Relaxed structures: P42/mnm MgF2(100) on C2/m In2Ge2O7(110)

4 cells of MgF2(100) on 2 of In2Ge2O7(110), with [01-1] along [1-10]; the film is strained by +0.7% and −3.1% in the plane and +1.4% along its normal. The learned potential PET-MAD placed the film on the substrate, for up to three pairs of terminations. DFT then relaxed up to 6 Å on each side of the interface, with the rest of the substrate held and the rest of the film rigid, and the same atoms of each slab alone.

The interface (64 F, 16 Ge, 16 In, 32 Mg and 56 O atoms), relaxed in r2SCAN+rVV10:
184
Lattice="-0.714 5.485 0 -9.877 0 0 0 0 53.76" pbc="T T F"
O -10.051 2.613 7.16
O -5.112 2.613 7.16
O -6.907 0.142 7.419
O -1.969 0.142 7.419
In -8.619 3.894 7.941
In -3.681 3.894 7.941
Ge -6.082 1.515 8.14
Ge -1.144 1.515 8.14
O -7.251 2.593 8.965
O -2.313 2.593 8.965
O -9.908 0.961 9.375
O -4.97 0.961 9.375
O -9.264 4.074 9.912
O -4.325 4.074 9.912
Ge -10.187 5.358 10.663
Ge -5.248 5.358 10.663
In -7.81 2.867 11.035
In -2.872 2.867 11.035
O -6.653 4.682 11.463
O -1.715 4.682 11.463
O -8.535 0.969 11.663
O -3.597 0.969 11.663
O -6.374 2.071 12.547
O -1.435 2.071 12.547
O -9.011 3.906 12.532
O -4.072 3.906 12.532
In -7.08 0.142 13.073
In -2.142 0.142 13.073
Ge -5.402 3.225 13.449
Ge -0.464 3.225 13.449
O -6.374 4.422 14.292
O -1.435 4.422 14.292
O -9.55 2.309 14.682
O -4.611 2.309 14.682
O -7.787 0.197 15.073
O -2.849 0.197 15.073
Ge -8.759 1.394 15.916
Ge -3.82 1.394 15.916
In -7.08 4.477 16.291
In -2.142 4.477 16.291
O -5.151 0.713 16.833
O -0.212 0.713 16.833
O -7.787 2.547 16.818
O -2.849 2.547 16.818
O -7.582 0.009 17.782
O -2.644 0.009 17.782
O -5.66 3.659 17.797
O -0.721 3.659 17.797
In -6.366 1.73 18.324
In -1.428 1.73 18.324
Ge -9.627 4.813 18.699
Ge -4.688 4.813 18.699
O -9.884 0.525 19.542
O -4.946 0.525 19.542
O -8.836 3.897 19.933
O -3.897 3.897 19.933
O -7.073 1.784 20.323
O -2.135 1.784 20.323
Ge -8.045 2.982 21.166
Ge -3.106 2.982 21.166
In -5.652 0.58 21.542
In -0.714 0.58 21.542
O -9.375 2.301 22.083
O -4.436 2.301 22.083
O -7.073 4.135 22.068
O -2.135 4.135 22.068
O -9.857 5.222 22.799
O -4.884 5.271 23.034
O -6.813 1.511 23.138
O -1.808 1.51 23.194
In -5.619 3.333 23.527
In -0.619 3.332 23.601
Ge -8.181 0.716 23.9
Ge -3.192 0.847 24.035
O -4.036 2.236 24.713
O -9.166 1.867 24.797
O -8.523 4.699 24.764
O -3.478 5.345 25.434
O -6.048 3.829 25.543
O -1.204 3.575 25.695
O -6.42 1.021 26.102
Ge -7.383 4.812 26.113
In -4.93 2.357 26.563
Ge -2.33 4.647 26.559
In -9.503 2.443 26.742
O -0.836 0.45 27.439
O -8.306 4.085 27.418
O -3.355 3.554 27.605
F -8.368 1.343 28.274
F -5.91 2.551 28.321
F -6.061 5.362 28.361
F -0.769 2.818 28.527
Mg -7.936 5.353 29.053
Mg -2.563 2.707 29.244
Mg -9.997 1.017 29.291
Mg -5.405 3.944 29.448
F -1.878 1.08 30.111
F -9.655 5.087 30.083
F -4.242 2.538 30.217
F -7.159 3.91 30.251
F -6.686 1.113 30.61
F -2.092 3.949 30.639
F -4.737 5.197 30.738
F -9.407 2.31 30.76
Mg -4.975 1.236 31.569
Mg -7.643 2.56 31.574
Mg -10.224 3.938 31.577
Mg -3.025 5.374 31.653
F -0.552 0.001 32.481
F -3.245 1.375 32.523
F -5.878 2.749 32.47
F -8.542 4.066 32.541
F -8.157 1.351 33.038
F -0.961 2.729 33.016
F -3.576 4.111 33.039
F -6.237 5.483 33.019
Mg -9.903 1.223 33.941
Mg -2.673 2.594 33.941
Mg -5.321 3.966 33.941
Mg -7.969 5.337 33.941
F -1.754 1.096 34.853
F -4.402 2.467 34.853
F -7.05 3.838 34.853
F -9.697 5.21 34.853
F -6.692 1.097 35.353
F -9.34 2.468 35.353
F -2.111 3.839 35.353
F -4.759 5.211 35.353
Mg -4.964 1.223 36.266
Mg -7.612 2.594 36.266
Mg -10.26 3.966 36.266
Mg -3.03 5.337 36.266
F -3.236 1.35 37.18
F -5.883 2.721 37.18
F -8.531 4.093 37.18
F -1.302 5.464 37.18
F -8.173 1.351 37.68
F -0.944 2.722 37.68
F -3.592 4.093 37.68
F -6.24 5.464 37.68
Mg -9.903 1.223 38.592
Mg -2.673 2.594 38.592
Mg -5.321 3.966 38.592
Mg -7.969 5.337 38.592
F -1.754 1.096 39.505
F -4.402 2.467 39.505
F -7.05 3.838 39.505
F -9.697 5.21 39.505
F -6.692 1.097 40.005
F -9.34 2.468 40.005
F -2.111 3.839 40.005
F -4.759 5.211 40.005
Mg -4.964 1.223 40.918
Mg -7.612 2.594 40.918
Mg -10.26 3.966 40.918
Mg -3.03 5.337 40.918
F -0.576 0.003 41.813
F -3.224 1.375 41.813
F -5.872 2.746 41.813
F -8.52 4.117 41.813
F -5.512 0.009 42.375
F -8.16 1.38 42.375
F -0.93 2.751 42.375
F -3.578 4.122 42.375
Mg -9.907 1.219 43.258
Mg -2.677 2.59 43.258
Mg -5.325 3.961 43.258
Mg -7.973 5.332 43.258
F -1.789 1.035 44.123
F -4.436 2.406 44.123
F -7.084 3.777 44.123
F -9.732 5.148 44.123
F -6.744 0.981 44.785
F -9.392 2.352 44.785
F -2.163 3.723 44.785
F -4.81 5.094 44.785
Mg -4.934 1.264 45.618
Mg -7.582 2.635 45.618
Mg -10.23 4.006 45.618
Mg -3.001 5.377 45.618
F -3.327 1.131 46.604
F -5.975 2.502 46.604
F -8.623 3.873 46.604
F -1.394 5.244 46.604

The strained slab of P42/mnm MgF2(100) alone (64 F and 32 Mg atoms), relaxed in r2SCAN+rVV10:
96
Lattice="-0.714 5.485 0 -9.877 0 0 0 0 32" pbc="T T F"
F -8.257 1.15 6.845
F -1.028 2.521 6.845
F -3.675 3.893 6.845
F -6.323 5.264 6.845
Mg -9.874 1.264 7.808
Mg -2.644 2.635 7.808
Mg -5.292 4.006 7.808
Mg -7.94 5.378 7.808
F -1.807 0.979 8.64
F -4.455 2.35 8.64
F -7.102 3.721 8.64
F -9.75 5.093 8.64
F -6.727 1.032 9.305
F -9.374 2.403 9.305
F -2.145 3.774 9.305
F -4.793 5.145 9.305
Mg -4.968 1.216 10.162
Mg -7.615 2.587 10.162
Mg -10.263 3.958 10.162
Mg -3.034 5.33 10.162
F -0.572 0.008 11.049
F -3.22 1.379 11.049
F -5.868 2.75 11.049
F -8.516 4.122 11.049
F -5.514 0.006 11.619
F -8.162 1.377 11.619
F -0.933 2.748 11.619
F -3.58 4.12 11.619
Mg -9.903 1.224 12.51
Mg -2.674 2.595 12.51
Mg -5.322 3.966 12.51
Mg -7.97 5.338 12.51
F -1.755 1.097 13.423
F -4.403 2.468 13.423
F -7.05 3.839 13.423
F -9.698 5.21 13.423
F -6.693 1.098 13.922
F -9.341 2.469 13.922
F -2.112 3.84 13.922
F -4.759 5.212 13.922
Mg -4.965 1.224 14.835
Mg -7.613 2.595 14.835
Mg -10.26 3.966 14.835
Mg -3.031 5.338 14.835
F -3.236 1.351 15.749
F -5.884 2.722 15.749
F -8.532 4.094 15.749
F -1.303 5.465 15.749
F -8.174 1.351 16.249
F -0.945 2.723 16.249
F -3.592 4.094 16.249
F -6.24 5.465 16.249
Mg -9.903 1.224 17.162
Mg -2.674 2.595 17.162
Mg -5.322 3.966 17.162
Mg -7.97 5.338 17.162
F -1.755 1.097 18.074
F -4.403 2.468 18.074
F -7.05 3.839 18.074
F -9.698 5.21 18.074
F -6.693 1.098 18.574
F -9.341 2.469 18.574
F -2.112 3.84 18.574
F -4.759 5.212 18.574
Mg -4.965 1.224 19.487
Mg -7.613 2.595 19.487
Mg -10.26 3.966 19.487
Mg -3.031 5.338 19.487
F -0.577 0.004 20.383
F -3.225 1.375 20.383
F -5.873 2.747 20.383
F -8.52 4.118 20.383
F -5.512 0.009 20.944
F -8.16 1.381 20.944
F -0.931 2.752 20.944
F -3.579 4.123 20.944
Mg -9.907 1.22 21.827
Mg -2.678 2.591 21.827
Mg -5.326 3.962 21.827
Mg -7.974 5.333 21.827
F -1.789 1.036 22.692
F -4.437 2.407 22.692
F -7.085 3.778 22.692
F -9.733 5.149 22.692
F -6.745 0.981 23.354
F -9.393 2.353 23.354
F -2.163 3.724 23.354
F -4.811 5.095 23.354
Mg -4.935 1.264 24.187
Mg -7.583 2.635 24.187
Mg -10.231 4.007 24.187
Mg -3.001 5.378 24.187
F -3.328 1.131 25.174
F -5.976 2.503 25.174
F -8.624 3.874 25.174
F -1.394 5.245 25.174
